Relaxed point defects in Ta4BTe8 (Pbam)

Each is one defect in a periodic cell, named by the atoms that it adds and removes. Nearby atoms may have rearranged, and its site needn't be the most stable one. Unless it was free, the lattice is the bulk crystal's, which may come from another functional.

One interstitial Br atom (B6BrTa24Te48), relaxed in r2SCAN+rVV10 with the lattice free:
79
Lattice="0 -0.0047 10.8137 11.623 -0.0352 10.8129 -0.0429 16.9567 21.6197" pbc="T T T"
B 0.005 0.019 3.588
Ta 1.74 1.373 3.602
Te 3.409 0.106 5.431
Te 0.846 3.294 5.398
Ta 1.69 1.369 7.207
Te 3.418 0.048 8.975
Te 0.823 3.288 8.985
Te 4.149 3.028 10.587
Ta 1.704 1.363 10.755
Te 3.314 5.676 10.774
Te 3.412 0.143 12.565
Ta 10.739 1.128 12.581
Te 0.904 3.278 12.59
Te 9.147 2.739 14.387
Te 3.34 5.655 14.406
Te 4.18 3.012 14.599
Ta 10.725 1.13 16.227
Te 6.707 5.16 16.207
Ta 4.92 7.282 16.192
Te 2.364 8.5 16.189
Te 1.628 11.499 17.81
Te 9.111 2.736 18.012
Te 4.136 3.03 18.016
Te 3.314 5.695 18.004
Ta 7.549 7.092 18.009
B 5.808 8.454 17.995
Ta 4.067 9.813 17.982
Te 9.963 5.382 18.14
Ta 10.697 1.101 19.796
Te 6.668 5.18 19.804
Ta 4.902 7.301 19.808
Te 9.243 8.392 19.816
Te 2.356 8.556 19.798
Ta 6.69 9.616 19.811
Te 4.906 11.733 19.802
Te 9.115 2.716 21.602
Te 9.95 5.375 21.621
Ta 7.536 7.081 21.608
B 5.799 8.453 21.611
Ta 4.061 9.81 21.624
Te 2.444 14.167 21.613
Te 1.628 11.507 21.798
Te 6.656 5.141 23.39
Ta 4.909 7.271 23.396
Te 9.275 8.32 23.393
Te 2.358 8.489 23.41
Ta 6.735 9.578 23.417
Te 4.961 11.704 23.436
Ta 0.868 15.804 23.412
Te 9.978 5.375 25.036
Ta 7.556 7.043 25.193
B 5.828 8.415 25.203
Ta 4.079 9.772 25.206
Te 8.47 11.037 25.21
Te 1.595 11.447 25.197
Te 7.553 13.708 25.208
Te 2.403 14.128 25.206
Br 5.488 15.564 25.187
Te 9.279 8.287 27.01
Ta 6.741 9.573 26.991
Te 4.962 11.698 26.976
Ta 0.861 15.797 27.002
Te 7.414 13.854 28.561
Te 8.281 11.221 28.797
Te 2.44 14.156 28.797
Te 10.675 13.63 30.61
Ta 0.836 15.778 30.603
Te 8.112 16.801 30.613
Te 8.28 11.225 32.434
Ta 9.834 15.553 32.429
B 11.571 16.907 32.411
Te 7.416 13.862 32.649
Te 10.727 13.65 34.228
Te 8.155 16.872 34.228
Ta 9.848 15.582 36.017
Te 10.725 13.646 37.809
Te 8.148 16.873 37.808
Ta 9.826 15.549 39.604
B 11.56 16.899 39.619
